Relaxed structures from a DFT study of the aqueous oxidation of the Ge-H bond of GeH(GeH3)2-H (a cluster model of germanium) by HO2⁻; 6 further explicit waters, one-step oxidation

They can include metastable forms and fragments. Learned potentials proposed many of the starting structures.

The reactants' complex (3 Ge, 21 H and 8 O atoms, charge -1, singlet), relaxed in B3LYP-D4 in a continuum of water:
32
pbc="F F F"
Ge 1.368 0.769 -2.607
Ge 0.439 2.34 -0.996
Ge -1.871 2.904 -1.538
H 0.523 1.759 0.43
O 0.086 -0.589 2.113
O -0.199 -1.985 2.447
O 0.473 0.556 4.444
O -0.534 -3.052 -0.055
O 2.103 -2.705 -0.855
O 2.37 -0.656 0.885
O -2.067 -1.028 -1.175
O -2.183 0.26 1.202
H 1.342 1.392 -4.019
H 2.829 0.403 -2.272
H 0.542 -0.533 -2.647
H 1.288 3.633 -1.01
H -1.927 4.197 -2.381
H -2.702 3.131 -0.256
H -2.543 1.779 -2.349
H -0.337 -2.396 1.554
H 0.306 0.108 3.554
H -0.403 0.637 4.848
H 0.383 -2.97 -0.41
H -1.058 -2.358 -0.522
H 2.657 -3.428 -0.523
H 2.262 -1.948 -0.227
H 2.439 0.183 0.405
H 1.47 -0.608 1.364
H -1.501 -0.508 -1.765
H -2.138 -0.481 -0.347
H -1.278 -0.031 1.573
H -2.137 1.224 1.134

The products' complex (3 Ge, 21 H and 8 O atoms, charge -1, singlet), relaxed in B3LYP-D4 in a continuum of water:
32
pbc="F F F"
Ge 3.281 -0.146 -0.816
Ge 1.754 1.406 0.305
Ge 1.95 1.198 2.739
H -0.055 0.062 -1.481
O -0.228 -0.526 -2.282
O 0.08 1.053 -0.195
O -1.808 2.72 -0.776
O -1.194 -0.302 1.541
O -3.188 -1.243 -0.13
O -1.081 -2.922 -0.987
O -2.798 0.562 -2.254
O 0.499 -2.424 1.29
H 4.74 0.061 -0.347
H 3.256 0.011 -2.353
H 2.9 -1.61 -0.495
H 2.106 2.865 -0.108
H 0.764 1.884 3.456
H 1.968 -0.281 3.183
H 3.252 1.852 3.257
H -0.679 0.288 0.861
H -1.006 2.138 -0.539
H -1.457 3.421 -1.344
H -0.443 -1.404 -1.899
H -1.281 0.226 2.347
H -3.148 -0.595 -0.87
H -2.579 -0.868 0.549
H -1.89 -2.434 -0.709
H -0.487 -2.851 -0.206
H -1.915 0.148 -2.414
H -2.563 1.392 -1.776
H -0.074 -1.643 1.498
H 1.324 -2.039 0.955

A reactant or product on its own (13 H and 8 O atoms, charge -1, singlet), relaxed in B3LYP-D4 in a continuum of water:
21
pbc="F F F"
O 2.216 -0.287 -1.764
O 0.984 0.149 1.923
O -1.682 -0.818 -0.37
O 1.313 1.829 -0.259
O -1.366 1.791 -1.043
O -1.788 -0.013 2.214
O 0.539 -1.951 -0.733
O 1.057 -2.277 0.599
H 1.578 -0.978 -1.356
H 3.107 -0.59 -1.536
H 0.018 0.172 2.112
H 1.111 0.802 1.192
H -2.38 -1.376 -0.744
H -0.772 -1.321 -0.525
H 0.378 1.888 -0.563
H 1.706 1.122 -0.829
H -1.459 1.903 -2.001
H -1.541 0.828 -0.877
H -2.227 0.851 2.223
H -1.849 -0.323 1.273
H 1.057 -1.403 1.066
